Relaxed structures: amorphous SiO2/HfO2 with an oxide layer of 50% Al and 50% Tb

Each slab has the added oxide between SiO2 below and HfO2 above. Learned potentials melted, quenched and relaxed it. DFT then relaxed only its middle, for up to 12 steps.

A slab (Al4Hf24O108Si24Tb4), relaxed in r2SCAN:
164
Lattice="10.5 0 0 0 10.5 0 0 0 29" pbc="T T F"
O 8.34 2.939 5.231
O 9.342 5.638 5.47
O 2.795 9.296 5.661
O 4.373 0.968 5.819
O 0.444 3.66 5.829
O 0.24 7.899 5.794
Si 9.357 4.074 5.917
O 2.63 5.498 5.935
O 7.881 7.636 6.191
O 5.598 9.187 6.241
Si 9.432 7.019 6.338
O 2.979 3.093 6.436
O 5.832 3.13 6.359
Si 4.148 9.952 6.366
O 5.072 6.774 6.528
Si 1.552 8.604 6.534
Si 7.42 2.819 6.639
Si 1.805 4.212 6.561
Si 4.413 2.364 6.667
Si 6.339 7.835 6.805
Si 3.541 6.37 6.983
O 8.438 3.956 7.315
O 2.469 7.542 7.398
O 0.802 9.751 7.397
O 7.462 1.465 7.572
O 9.897 6.681 7.878
O 1.189 4.68 8.017
O 3.784 10.035 7.959
O 4.423 2.023 8.255
O 3.766 5.393 8.258
O 6.7 7.83 8.383
Si 0.62 0.262 8.637
O 9.77 1.144 8.623
O 1.883 1.278 8.637
Si 3.447 0.871 8.82
Si 0.252 5.694 8.879
Si 8.202 1.289 9.027
O 6.168 5.402 9.483
Si 4.517 5.554 9.657
Si 6.303 7.033 9.722
O 7.772 2.569 9.908
O 9.902 4.711 9.874
O 1.049 6.68 9.902
O 0.793 9.838 9.94
O 7.882 0.029 10.051
O 4.687 7.153 10.06
O 3.728 0.544 10.361
O 3.86 4.566 10.71
O 7.232 7.437 10.964
Si 7.374 2.946 11.444
Si 9.833 4.453 11.499
Si 1.08 6.835 11.537
Si 0.727 9.842 11.531
Si 8.271 0.136 11.627
O 5.796 3.107 11.643
O 9.889 0.223 11.879
Si 3.394 0.879 11.904
O 8.219 4.251 11.863
Si 4.316 3.679 11.975
O 0.573 8.337 12.013
O 3.243 2.478 12.086
O 0.03 3.156 12.143
O 2.562 6.68 12.071
O 10.465 5.812 12.151
O 1.91 0.196 12.284
O 7.861 1.576 12.289
Si 7.059 7.911 12.505
O 7.78 9.401 12.529
O 4.564 0.34 12.808
O 5.51 8.149 12.944
O 4.331 4.576 13.336
O 7.734 6.935 13.575
Tb 10.179 1.745 13.759
Tb 3.745 6.858 13.771
Al 5.072 9.646 13.914
O 6.55 3.106 14.46
O 10.202 10.096 14.539
O 3.714 8.967 14.746
O 1.797 7.178 14.797
O 6.477 9.973 14.863
O 3.513 2.421 15.033
Hf 4.98 3.824 15.164
O 8.619 1.512 15.426
Hf 7.615 6.249 15.448
Tb 1.634 9.256 15.432
Hf 8.314 9.902 15.378
O 5.672 5.768 15.481
O 0.906 2.068 15.617
O 8.455 4.461 15.748
Al 7.518 2.823 15.905
Si 2.262 2.886 15.93
O 2.24 4.521 15.902
O 8.55 8.02 16.024
Al 1.556 6.131 16.125
O 10.361 6.246 16.573
O 5.735 2.546 16.928
O 0.277 9.527 17.349
O 2.823 2.433 17.438
O 2.509 7.056 17.41
O 8.169 10.202 17.43
O 2.963 9.881 17.479
Tb 9.805 1.3 17.572
O 8.205 2.907 17.606
O 7.89 6.255 17.619
Hf 9.371 4.712 17.736
Hf 4.433 1.064 17.887
Hf 9.553 7.838 17.941
O 0.33 3.383 18.044
Al 4.024 8.394 18.044
O 5.354 9.731 18.028
O 5.25 7.223 18.432
O 10.383 6.025 18.934
Hf 1.608 9.864 19.09
Hf 7.09 10.084 19.111
Hf 1.848 2.826 19.196
Hf 6.91 2.959 19.171
O 5.706 4.498 19.169
Hf 6.645 6.212 19.212
Hf 1.758 6.537 19.246
O 0.668 1.101 19.255
O 5.79 1.277 19.333
O 8.09 8.22 19.46
O 0.479 8.262 19.464
O 3.191 1.175 19.585
O 8.326 1.165 19.625
O 8.301 4.571 19.613
O 2.622 4.694 19.595
O 3.078 8.281 19.626
O 1.864 2.935 21.288
O 7.116 2.934 21.279
O 1.866 6.434 21.29
O 7.117 6.434 21.279
O 1.864 9.936 21.289
O 7.115 9.935 21.279
O 4.39 2.93 21.484
O 9.643 2.932 21.479
O 4.391 6.429 21.482
O 9.644 6.432 21.477
O 4.39 9.93 21.484
O 9.642 9.93 21.48
Hf 3.277 1.181 21.776
Hf 8.529 1.181 21.764
Hf 3.277 4.68 21.775
Hf 8.529 4.681 21.763
Hf 3.279 8.18 21.774
Hf 8.53 8.18 21.763
Hf 0.612 2.93 22.872
Hf 5.866 2.929 22.866
Hf 0.612 6.43 22.871
Hf 5.866 6.429 22.865
Hf 0.612 9.929 22.872
Hf 5.866 9.929 22.866
O 1.907 1.183 23.248
O 7.159 1.183 23.236
O 1.906 4.68 23.247
O 7.159 4.682 23.234
O 1.907 8.182 23.245
O 7.158 8.182 23.233
O 4.72 1.179 23.297
O 9.966 1.18 23.292
O 4.719 4.68 23.297
O 9.965 4.681 23.293
O 4.719 8.179 23.297
O 9.965 8.179 23.294

A slab (Al4Hf24O108Si24Tb4), relaxed in r2SCAN:
164
Lattice="10.5 0 0 0 10.5 0 0 0 29" pbc="T T F"
O 6.88 1.986 5.391
O 9.453 3.037 5.381
O 0.9 5.006 5.485
O 8.8 5.603 5.606
O 7.811 8.13 5.626
O 8.746 0.333 5.764
O 3.539 5.602 5.782
O 6.226 5.941 5.885
O 4.389 0.881 6.044
Si 8.409 1.913 5.967
Si 9.922 4.499 6.001
O 1.839 7.519 5.995
O 4.967 3.49 6.09
Si 2.026 5.938 6.248
Si 7.684 6.596 6.228
Si 5.539 1.998 6.314
O 10.185 8.838 6.314
O 2.057 10.131 6.296
Si 4.941 5.082 6.401
Si 8.664 9.329 6.375
Si 1.22 8.806 6.738
Si 3.386 0.126 7.085
O 8.416 2.32 7.538
O 10.035 4.465 7.63
O 1.813 5.718 7.849
O 7.998 6.759 7.842
O 3.985 9.291 7.771
O 5.978 1.661 7.86
O 8.048 9.364 7.895
O 4.933 5.23 8.004
O 3.024 1.074 8.329
O 1.68 3.224 8.427
O 1.264 8.725 8.359
Si 0.859 4.606 8.544
O 5.887 7.891 8.553
Si 7.259 2.281 8.653
Si 7.469 8.053 8.694
Si 4.512 8.521 9.072
Si 2.737 2.362 9.239
O 6.722 3.697 9.253
Si 5.242 4.354 9.291
O 10.464 0.231 9.511
O 4.115 3.197 9.485
O 7.887 1.401 9.824
O 3.667 7.307 9.814
Si 0.957 9.431 9.796
O 0.377 4.884 10.038
O 7.967 7.982 10.207
O 4.808 9.528 10.3
Si 9.251 0.819 10.451
O 0.041 8.4 10.643
O 2.279 9.835 10.643
O 2.007 2.337 10.683
O 5.064 5.223 10.651
Si 3.901 6.345 11.122
O 9.902 2.007 11.301
O 2.584 5.337 11.279
Si 9.044 8.589 11.259
O 4.144 1.245 11.443
Si 3.754 10.211 11.354
O 8.753 10.162 11.436
Si 0.995 5.072 11.513
Si 0.901 2.193 11.863
Tb 4.335 3.23 12.165
O 0.17 6.177 12.258
O 0.781 3.733 12.457
O 4.264 6.841 12.565
O 8.898 7.926 12.69
O 1.376 1.123 12.88
O 8.029 5.484 12.943
O 3.887 9.586 12.887
Si 9.306 6.428 13.126
O 6.133 3.477 13.395
O 6.122 0.536 13.491
O 3.282 3.632 13.928
Si 4.788 10.381 14.081
Hf 7.246 2.015 14.213
Al 7.019 5.119 14.382
Al 1.918 0.848 14.512
O 9.16 1.513 14.54
O 3.711 1.019 14.636
O 9.83 6.356 14.659
Tb 4.225 7.245 14.788
Tb 10.183 3.685 15.005
O 8.024 3.812 15.067
O 0.919 9.97 15.072
O 5.331 5.194 15.205
O 5.198 9.235 15.196
Al 9.736 0.058 15.377
O 1.203 2.157 15.391
O 8.673 9.207 15.428
Hf 4.42 3.287 15.459
O 7.414 6.556 15.467
Al 8.89 7.515 15.691
O 6.099 1.959 15.784
O 2.431 7.746 15.832
O 3.011 3.296 16.895
Hf 1.32 8.875 16.862
O 10.135 7.584 17.039
O 10.108 0.584 17.075
O 10.461 3.666 17.141
O 4.822 7.342 17.186
O 2.185 0.249 17.283
Tb 6.376 5.733 17.333
Hf 1.32 2.085 17.448
Hf 5.992 9.088 17.381
O 4.868 0.331 17.456
O 5.416 3.707 17.479
Hf 6.307 1.833 17.832
O 7.384 0.017 17.933
O 7.432 7.801 18.038
O 8.238 5.363 18.292
O 8.042 2.381 18.627
O 2.471 8.724 18.64
O 2.703 5.463 18.666
Hf 9.149 0.445 18.805
Hf 3.815 3.81 18.816
Hf 9.43 3.91 18.838
Hf 9.206 7.205 18.813
Hf 3.5 0.161 18.871
Hf 3.7 7.11 18.909
O 2.637 2.071 19.059
O 10.495 2.017 19.28
O 5.175 5.598 19.345
O 5.049 9.028 19.257
O 10.04 9.115 19.26
O 5.136 2.024 19.409
O 10.432 5.624 19.403
O 3.934 0.313 20.981
O 9.183 0.311 20.977
O 3.933 3.811 20.982
O 9.182 3.806 20.973
O 3.933 7.311 20.98
O 9.181 7.309 20.974
O 1.214 0.31 21.172
O 6.463 0.315 21.176
O 1.213 3.812 21.169
O 6.462 3.813 21.175
O 1.212 7.31 21.173
O 6.462 7.314 21.181
Hf 0.098 2.06 21.454
Hf 5.348 2.064 21.465
Hf 0.1 5.559 21.455
Hf 5.35 5.563 21.465
Hf 0.1 9.06 21.457
Hf 5.351 9.065 21.463
Hf 2.686 0.31 22.564
Hf 7.937 0.313 22.564
Hf 2.684 3.81 22.564
Hf 7.938 3.81 22.562
Hf 2.686 7.309 22.565
Hf 7.94 7.311 22.565
O 3.984 2.061 22.941
O 9.236 2.061 22.934
O 3.984 5.562 22.94
O 9.236 5.559 22.93
O 3.984 9.06 22.937
O 9.236 9.056 22.933
O 1.541 2.063 22.98
O 6.792 2.064 22.989
O 1.541 5.56 22.986
O 6.794 5.561 22.991
O 1.542 9.061 22.987
O 6.794 9.067 22.991

A slab (Al4Hf24O108Si24Tb4), relaxed in r2SCAN:
164
Lattice="10.5 0 0 0 10.5 0 0 0 29" pbc="T T F"
O 8.882 0.385 5.071
O 0.942 1.291 5.165
O 3.593 0.827 5.298
O 0.524 9.231 5.294
O 6.196 0.616 5.384
O 0.556 6.672 5.526
Si 10.387 0.167 5.651
O 2.601 3.229 5.807
Si 7.65 1.052 5.917
Si 2.325 1.642 5.908
O 7.774 2.646 5.864
O 9.667 4.363 6.023
O 2.803 8.039 6.03
Si 1.197 8.036 6.147
O 5.389 7.23 6.213
Si 4.857 0.524 6.282
O 7.023 5.058 6.287
Si 8.195 3.984 6.644
O 4.294 5.002 6.618
Si 0.125 5.529 6.592
Si 5.708 5.776 6.875
Si 4.173 8.086 6.891
Si 2.924 4.26 7.022
O 4.696 9.592 6.983
O 10.269 0.291 7.262
O 1.544 5.079 7.252
O 7.701 0.554 7.469
O 2.305 1.253 7.511
O 4.858 1.587 7.54
O 9.619 6.216 7.686
O 0.794 8.129 7.744
O 8.339 3.732 8.24
O 8.791 8.791 8.166
Si 8.999 10.402 8.172
Si 3.509 1.893 8.417
O 3.242 3.494 8.427
O 3.883 7.493 8.385
Si 9.894 7.629 8.422
O 5.988 5.991 8.463
Si 5.026 6.926 9.379
Si 8.312 3.469 9.821
O 9.48 10.449 9.777
O 3.048 1.379 9.91
O 7.572 2.015 9.888
O 10.118 7.73 10.025
O 5.936 8.132 9.969
O 4.151 6.167 10.474
O 9.741 3.191 10.591
O 5.114 2.329 10.652
O 7.492 4.562 10.684
Si 9.679 9.147 10.808
Si 6.502 1.668 11.01
O 6.38 0.067 11.109
Si 3.594 2.199 11.214
Si 6.613 8.966 11.158
O 3.214 3.767 11.284
O 8.182 8.737 11.348
Si 3.683 5.252 11.701
O 0.227 9.266 12.027
Si 9.952 2.833 12.182
O 6.866 2.487 12.4
Al 7.302 4.26 12.38
O 2.26 5.724 12.367
O 5.805 8.494 12.508
O 9.569 1.355 12.716
O 3.316 1.526 12.655
O 0.985 2.958 12.66
O 4.928 5.287 12.734
O 9.007 3.945 12.977
Tb 0.913 7.372 13.267
Al 1.728 4.322 13.432
Tb 1.305 0.525 13.675
O 5.508 0.486 13.816
O 7.179 5.335 13.753
Si 5.889 9.442 13.856
Tb 7.759 1.284 14.081
O 7.471 9.529 14.207
O 0.492 5.185 14.315
O 1.693 8.985 14.319
O 3.113 3.803 14.431
Hf 5.463 6.448 14.356
O 9.449 7.199 14.36
Hf 4.327 2.03 14.705
Hf 9.006 5.25 14.782
O 3.262 6.606 14.774
O 5.106 8.48 14.857
O 3.131 0.569 15.174
O 9.445 0.079 15.403
O 6.278 2.462 15.412
O 8.951 2.63 15.46
O 7.153 6.997 15.63
Hf 8.651 8.596 15.601
Al 3.249 5.086 15.707
O 0.968 1.686 15.834
Tb 3.167 8.603 15.934
O 5.029 5.436 16.013
Si 9.926 1.467 16.136
O 3.778 2.61 16.676
O 8.385 4.901 16.706
O 2.054 4.996 16.942
O 10.081 8.098 17.007
O 1.551 9.766 17.02
Hf 7.529 2.915 17.146
Hf 2.582 0.987 17.319
O 7.662 8.929 17.311
O 4.22 10.109 17.307
Hf 6.488 6.225 17.408
O 9.257 1.588 17.63
O 6.167 4.262 17.926
Si 0.891 8.605 17.899
O 6.285 1.519 18.02
O 2.082 7.502 18.003
O 5.443 7.778 18.06
Hf 5.946 9.794 18.241
Hf 4.688 3.003 18.429
O 1.182 1.415 18.695
Hf 1.706 5.561 18.717
Hf 8.935 8.209 18.947
O 10.257 6.431 19.005
O 3.693 1.392 19.107
O 8.255 3.362 19.186
O 0.273 4.051 19.192
O 3.53 4.581 19.201
O 7.731 6.357 19.157
O 0.169 9.131 19.232
Al 9.165 5.03 19.272
Hf 10.11 2.177 19.41
O 7.726 9.825 19.517
O 5.325 9.863 20.278
O 5.394 2.972 20.435
O 5.318 6.456 20.594
O 8.868 1.37 20.949
O 8.752 4.844 21.042
O 8.711 8.073 21.028
Hf 4.189 1.172 21.077
Hf 4.296 4.731 21.142
O 2.859 6.486 21.078
O 2.979 2.921 21.239
Hf 4.318 8.162 21.192
O 3.008 9.901 21.189
Hf 7.24 2.946 21.396
Hf 7.24 6.449 21.396
Hf 7.24 9.947 21.399
O 6.35 1.196 22.021
O 6.352 4.697 22.014
O 6.35 8.197 22.023
O 0.326 2.937 22.052
O 0.325 6.442 22.055
O 0.324 9.94 22.064
Hf 9.762 1.194 22.769
Hf 9.764 4.695 22.756
Hf 9.762 8.195 22.765
O 3.403 1.193 22.942
O 3.405 4.697 22.941
Hf 2.076 2.942 22.989
Hf 2.077 6.443 22.991
O 3.407 8.195 22.952
Hf 2.077 9.94 22.994
O 8.548 2.944 23.115
O 8.546 6.439 23.111
O 8.546 9.941 23.122
O 1.037 1.195 23.838
O 1.037 4.69 23.829
O 1.036 8.189 23.836

A slab (Al4Hf24O108Si24Tb4), relaxed in r2SCAN:
164
Lattice="10.5 0 0 0 10.5 0 0 0 29" pbc="T T F"
O 8.595 2.858 5.255
O 0.786 3.398 5.431
O 10.207 0.818 5.519
O 5.875 2.416 5.576
O 2.65 5.409 5.593
O 3.262 2.797 5.73
O 3.583 8.041 5.803
O 1.741 9.798 5.795
Si 10.053 2.413 5.857
O 4.184 0.282 6.015
Si 2.167 3.931 6.135
Si 7.246 3.088 6.156
O 9.866 8.601 6.213
Si 4.482 1.883 6.26
Si 0.245 10.005 6.33
O 7.181 4.684 6.439
O 5.073 6.066 6.367
Si 3.532 6.531 6.407
O 7.477 7.368 6.405
Si 3.209 9.513 6.391
Si 6.567 6.095 6.942
Si 8.673 8.107 7.237
O 10.048 2.59 7.467
O 7.49 2.323 7.565
O 4.572 2.184 7.85
O 2.063 4.099 7.769
O 2.935 6.519 7.928
O 0.291 10.341 7.92
O 3.147 9.309 7.993
O 8.343 9.506 8.032
Si 8.811 2.454 8.487
O 8.938 7.068 8.507
O 6.499 6.269 8.563
Si 2.335 5.307 8.84
Si 9.527 10.202 8.929
Si 4.792 1.385 9.278
O 5.898 0.16 9.362
O 8.99 1.146 9.406
O 8.739 3.752 9.437
Si 7.626 6.95 9.503
Si 3.235 9.493 9.568
O 3.419 0.609 9.778
O 1.021 5.641 9.767
O 3.518 5.011 9.865
O 7.095 8.351 10.079
O 1.976 8.679 10.169
O 5.304 2.471 10.347
O 4.482 8.703 10.297
O 9.944 9.446 10.278
Si 5.966 9.425 10.459
O 7.967 5.976 10.7
Si 8.467 4.462 10.858
Si 0.654 8.788 11.105
Si 0.559 5.745 11.337
O 7.309 3.651 11.625
Tb 3.732 6.113 11.631
O 0.158 7.319 11.553
Si 5.778 3.13 11.72
O 9.874 4.662 11.656
O 6.204 9.939 11.97
O 4.663 4.151 12.306
O 1.151 9.735 12.316
O 1.715 5.452 12.432
O 5.607 6.678 12.403
O 3.634 0.366 12.938
O 5.782 2.201 13.084
Si 2.431 9.879 13.324
O 3.071 8.347 13.486
Hf 5.544 0.226 13.633
Si 6.151 6.359 13.847
O 7.723 6.771 13.859
Al 4.836 3.571 14.079
O 6.106 4.811 14.479
Tb 1.345 4.952 14.678
O 1.767 10.241 14.747
O 3.37 4.185 14.756
O 5.138 7.062 14.948
Si 3.778 8.015 14.974
O 4.795 9.499 15.045
O 10.247 6.543 15.06
Si 8.694 7.031 15.134
O 7.044 0.485 15.216
O 8.899 8.64 15.234
O 1.36 2.759 15.362
O 2.603 6.727 15.361
O 4.833 2.316 15.478
Al 1.218 1.081 15.792
Tb 0.698 8.47 16.049
O 10.283 0.257 16.23
Al 6.371 1.798 16.172
O 7.396 3.148 16.35
O 7.927 6.301 16.366
O 3.205 8.595 16.479
Hf 3.11 3.102 16.566
Hf 6.613 4.863 16.618
Hf 8.453 10.045 16.639
O 2.383 1.246 17.132
O 1.861 4.762 17.084
O 4.598 4.739 17.257
Hf 4.889 9.558 17.301
Hf 3.141 6.619 17.468
O 6.916 9.003 17.547
O 5.904 0.995 17.665
O 9.629 8.708 17.698
O 1.37 7.446 17.969
O 4.951 7.543 17.972
O 8.628 0.937 18.304
O 9.828 3.983 18.368
O 6.859 4.666 18.595
O 3.096 3.12 18.82
O 3.87 9.972 18.836
Al 9.574 2.271 19.01
Hf 1.406 4.408 19.036
O 3.029 5.656 19.289
Hf 6.586 7.845 19.267
Hf 10.402 7.959 19.305
Hf 4.785 4.46 19.376
O 8.369 6.913 19.377
Tb 2.445 0.844 19.467
Hf 6.891 1.179 19.458
Hf 8.585 4.849 19.671
O 0.663 2.503 19.827
O 0.254 5.935 19.931
O 0.718 9.677 19.932
O 5.576 2.644 19.956
O 8.2 2.767 19.98
O 5.668 6.205 20.048
O 6.415 9.744 19.989
O 4.333 0.943 21.584
O 9.583 0.949 21.578
O 4.329 4.446 21.581
O 9.578 4.448 21.579
O 4.332 7.947 21.584
O 9.581 7.94 21.581
O 1.609 0.941 21.78
O 6.861 0.943 21.77
O 1.607 4.443 21.784
O 6.856 4.443 21.772
O 1.609 7.937 21.782
O 6.858 7.943 21.772
Hf 0.494 2.692 22.065
Hf 5.743 2.692 22.062
Hf 0.492 6.19 22.071
Hf 5.742 6.193 22.061
Hf 0.496 9.69 22.065
Hf 5.742 9.693 22.066
Hf 3.08 0.94 23.169
Hf 8.33 0.943 23.161
Hf 3.081 4.441 23.17
Hf 8.327 4.442 23.163
Hf 3.08 7.939 23.171
Hf 8.328 7.941 23.163
O 4.373 2.692 23.535
O 9.621 2.695 23.534
O 4.376 6.193 23.538
O 9.622 6.192 23.543
O 4.374 9.695 23.541
O 9.622 9.695 23.532
O 1.931 2.691 23.596
O 7.18 2.693 23.589
O 1.933 6.19 23.602
O 7.18 6.193 23.587
O 1.931 9.689 23.594
O 7.181 9.693 23.589

A slab (Al4Hf24O108Si24Tb4), relaxed in r2SCAN:
164
Lattice="10.5 0 0 0 10.5 0 0 0 29" pbc="T T F"
O 8.186 3.61 5.347
O 2.804 2.815 5.366
O 5.684 2.677 5.513
O 4.209 0.537 5.577
O 9.304 6.249 5.604
O 7.726 0.898 5.731
O 0.268 4.088 5.687
O 0.856 7.983 5.788
Si 4.201 2.12 5.939
Si 7.235 2.443 6.022
Si 9.264 4.665 6.02
O 8.827 8.846 6.03
O 6.186 9.282 6.009
O 3.549 8.567 6.097
Si 1.425 3.113 6.258
Si 9.853 7.605 6.34
Si 4.667 9.713 6.397
Si 7.643 9.903 6.423
O 0.707 1.694 6.651
Si 2.077 8.446 6.772
O 1.689 9.894 7.377
O 4.124 2.274 7.545
O 7.365 2.613 7.644
O 1.978 3.761 7.643
O 8.797 4.752 7.575
Si 0.971 0.713 7.934
O 2.145 7.383 8.005
O 10.065 7.369 7.966
O 4.688 10.034 7.986
O 7.71 10.076 8.033
Si 2.926 2.761 8.512
Si 7.881 3.848 8.562
O 10.11 0.345 8.697
O 1.993 1.491 8.941
Si 0.854 7.152 8.969
Si 8.673 10.388 9.289
O 9.29 3.372 9.437
O 0.546 5.629 9.429
Si 4.61 9.685 9.533
O 6.976 4.549 9.677
O 3.43 3.492 9.841
O 5.472 8.327 9.805
O 3.106 9.427 9.94
Si 10.274 4.439 10.23
O 0.9 8.109 10.23
O 8.941 9.082 10.245
O 7.772 0.82 10.331
O 5.221 0.334 10.519
O 1.032 3.762 11.013
O 7.235 6.751 11.005
Si 1.967 9.043 10.999
Si 7.544 5.146 11.139
Si 2.655 4.075 11.16
O 2.974 5.7 11.162
Si 6.048 7.779 11.191
O 9.17 5.09 11.256
Si 6.568 0.46 11.394
O 1.248 10.362 11.485
Si 8.621 9.103 11.822
O 6.897 9.189 11.793
O 4.958 7.237 12.21
O 2.577 8.144 12.196
Si 3.384 6.736 12.345
O 6.831 4.47 12.379
O 3.19 3.434 12.513
O 9.059 10.444 12.598
O 6.493 1.073 12.845
O 9.093 7.909 12.776
Al 0.308 0.191 12.851
O 0.629 1.711 13.577
O 3.114 6.108 13.779
O 0.558 9.392 14.014
Si 10.026 8.163 14.119
O 0.364 6.78 14.205
Tb 6.978 3.86 14.415
Tb 2.63 3.609 14.536
O 8.636 2.232 14.703
Si 10.245 2.304 14.772
O 0.305 3.852 14.794
Tb 7.155 0.429 14.909
O 8.398 5.537 14.904
Al 10.114 5.44 15.058
O 6.338 8.696 15.099
O 9.026 8.348 15.418
O 5.964 2.184 15.564
Tb 2.253 7.158 15.556
O 3.159 1.756 15.722
O 3.519 9.168 15.721
O 5.956 5.384 15.786
Hf 7.221 7.013 15.792
O 0.26 1.468 16.095
O 3.128 5.067 16.081
Hf 2.131 0.072 16.374
Al 5.131 8.967 16.447
O 0.308 5.885 16.582
O 0.951 8.932 16.592
O 5.958 10.445 17.025
Hf 4.781 1.753 17.131
O 5.762 7.478 17.299
Hf 4.582 5.553 17.375
O 8.702 0.096 17.495
O 8.319 7.112 17.533
O 3.227 7.095 17.555
Hf 9.729 8.687 17.561
O 8.812 3.617 17.738
O 3.441 0.288 17.829
O 4.163 3.541 17.89
Hf 10.017 1.741 18.032
O 0.835 3.28 18.233
Hf 10.189 5.212 18.32
O 0.951 0.399 18.498
O 6.288 1.974 18.711
O 0.283 7.44 18.709
O 6.275 5.3 18.767
Hf 7.227 0.07 19.036
Hf 2.55 3.723 19.207
Hf 7.385 3.665 19.165
Hf 2.194 7.169 19.235
Hf 7.089 7.276 19.196
Al 2.509 0.195 19.424
O 6.12 8.983 19.413
O 1.203 5.309 19.537
O 8.636 8.897 19.487
O 3.62 5.499 19.593
O 8.732 1.815 19.655
O 8.663 5.419 19.695
O 2.997 8.986 19.717
O 3.173 1.863 19.751
O 2.219 0.169 21.306
O 7.47 0.163 21.306
O 2.216 3.658 21.302
O 7.466 3.666 21.305
O 2.221 7.164 21.301
O 7.469 7.162 21.307
O 4.749 0.163 21.497
O 9.996 0.162 21.504
O 4.744 3.661 21.499
O 9.994 3.664 21.502
O 4.747 7.164 21.503
O 9.997 7.162 21.496
Hf 3.63 1.911 21.79
Hf 8.882 1.912 21.79
Hf 3.634 5.412 21.785
Hf 8.88 5.413 21.79
Hf 3.635 8.914 21.787
Hf 8.883 8.912 21.79
Hf 0.968 0.162 22.891
Hf 6.218 0.162 22.889
Hf 0.968 3.661 22.889
Hf 6.215 3.661 22.89
Hf 0.969 7.161 22.885
Hf 6.219 7.162 22.893
O 2.261 1.914 23.265
O 5.069 1.912 23.316
O 7.51 1.915 23.261
O 10.32 1.913 23.317
O 2.263 5.412 23.256
O 5.07 5.412 23.314
O 7.512 5.414 23.265
O 10.322 5.415 23.315
O 2.263 8.914 23.257
O 5.071 8.916 23.318
O 7.513 8.912 23.263
O 10.322 8.91 23.316

A slab (Al4Hf24O108Si24Tb4), relaxed in r2SCAN:
164
Lattice="10.5 0 0 0 10.5 0 0 0 29" pbc="T T F"
O 7.322 1.73 5.336
O 6.641 9.567 5.416
O 9.236 10.458 5.444
O 7.495 7.1 5.602
O 0.609 8.67 5.561
O 7.77 4.581 5.654
O 1.306 0.767 5.804
Si 7.697 0.242 5.888
O 10.034 6.24 5.867
O 4.83 7.526 6.003
O 2.22 6.694 6.061
Si 6.352 8.117 6.148
Si 0.179 10.134 6.099
Si 7.357 3.101 6.242
Si 8.454 5.959 6.244
O 3.028 2.708 6.275
O 4.219 4.967 6.364
Si 0.727 7.261 6.362
Si 3.73 6.478 6.628
O 5.844 3.1 6.86
Si 1.938 1.7 6.976
Si 4.263 3.494 7.031
O 8.655 2.882 7.171
O 7.672 0.173 7.522
O 6.643 8.289 7.731
O 0.143 10.117 7.729
O 0.671 2.4 7.777
O 8.443 6.073 7.877
O 0.541 7.594 7.962
O 2.887 0.908 8.063
O 3.634 6.554 8.226
Si 9.725 2.888 8.358
Si 7.491 9.409 8.531
O 3.903 3.24 8.623
Si 0.024 8.908 8.81
O 10.012 4.357 8.993
O 8.905 8.837 9.041
Si 3.45 1.832 9.295
Si 8.856 5.439 9.278
O 9.357 1.889 9.58
O 4.566 0.822 9.804
O 7.535 4.645 9.815
Si 4.063 6.778 9.787
O 6.724 9.971 9.847
O 6.682 2.168 10.028
O 5.616 7.044 10.155
O 0.671 8.825 10.247
O 3.199 8.063 10.275
O 9.379 6.501 10.362
Si 6 0.766 10.471
O 2.591 2.389 10.569
O 3.707 5.454 10.734
Si 7.13 3.477 10.833
Si 2.069 8.899 11.05
O 2.305 10.493 11.016
Si 9.34 1.747 11.198
O 8.708 0.361 11.644
Si 1.895 1.415 11.672
Al 6.304 7.102 11.74
O 0.34 1.814 11.779
O 8.409 3.022 11.762
O 5.902 3.998 11.787
Si 9.271 6.68 11.973
O 5.766 0.78 12.092
Si 4.473 4.939 12.063
O 7.736 6.176 12.309
O 6.681 8.694 12.313
O 9.428 8.176 12.503
O 2.026 8.479 12.591
Al 8.353 9.493 12.612
O 10.308 5.686 12.678
O 5.226 6.192 12.831
O 3.773 4.035 13.149
O 2.489 1.345 13.178
Al 5.969 9.969 13.271
Tb 4.519 2.112 13.793
Tb 6.863 4.821 14.014
O 0.684 3.682 14.142
O 7.552 10.193 14.074
Si 0.032 5.097 14.164
Hf 2.602 9.529 14.166
O 4.557 10.199 14.207
O 6.513 2.765 14.547
O 9.005 5.077 14.899
O 0.861 6.192 15.036
O 1.159 10.392 14.974
Tb 1.298 2.03 15.307
O 2.771 8.068 15.459
Tb 7.668 1.227 15.63
O 9.707 1.712 15.924
O 3.614 2.042 15.871
Si 1.982 6.798 16.009
O 6.578 5.419 16.229
O 3.155 5.743 16.414
Hf 8.41 5.272 16.856
O 6.228 0.614 17.31
O 8.214 3.296 17.408
O 1.072 7.284 17.35
O 8.572 7.265 17.402
O 0.803 3.186 17.461
Hf 4.502 1.63 17.586
Hf 4.702 5.402 17.618
O 8.65 10.488 17.605
O 5.379 3.51 17.747
O 0.67 0.022 17.8
O 5.382 7.331 17.817
Hf 9.803 1.803 17.932
O 3.728 10.228 17.87
Hf 9.773 8.842 17.997
Al 4.478 8.742 18.43
O 2.98 1.899 18.946
O 3.033 5.22 18.917
O 8.056 5.314 18.921
Hf 7.173 0.152 19.126
Hf 6.972 3.47 19.124
Hf 7.103 7.125 19.125
Hf 1.734 3.548 19.16
Hf 1.762 6.831 19.222
Hf 2.062 10.478 19.152
O 3.018 8.428 19.326
O 8.29 1.832 19.416
O 8.287 8.794 19.409
O 5.732 1.726 19.608
O 0.536 5.247 19.645
O 5.7 5.362 19.565
O 0.479 8.646 19.606
O 5.769 8.998 19.596
O 0.533 1.83 19.674
O 1.658 0.035 21.278
O 6.907 0.035 21.268
O 1.657 3.533 21.275
O 6.905 3.538 21.268
O 1.659 7.039 21.274
O 6.907 7.035 21.266
O 4.38 0.039 21.46
O 9.633 0.036 21.468
O 4.376 3.536 21.46
O 9.631 3.537 21.468
O 4.381 7.037 21.468
O 9.629 7.039 21.462
Hf 5.496 1.788 21.747
Hf 5.494 5.286 21.749
Hf 5.496 8.788 21.747
Hf 0.248 1.787 21.759
Hf 0.244 5.289 21.753
Hf 0.248 8.787 21.758
Hf 2.914 0.036 22.859
Hf 8.16 0.035 22.854
Hf 2.91 3.535 22.857
Hf 8.157 3.536 22.854
Hf 2.91 7.036 22.858
Hf 8.157 7.036 22.853
O 1.615 1.788 23.235
O 6.864 1.789 23.221
O 1.612 5.29 23.226
O 6.86 5.287 23.225
O 1.618 8.785 23.233
O 6.864 8.787 23.222
O 4.059 1.786 23.276
O 9.305 1.786 23.28
O 4.054 5.282 23.278
O 9.302 5.289 23.277
O 4.06 8.79 23.277
O 9.306 8.784 23.281
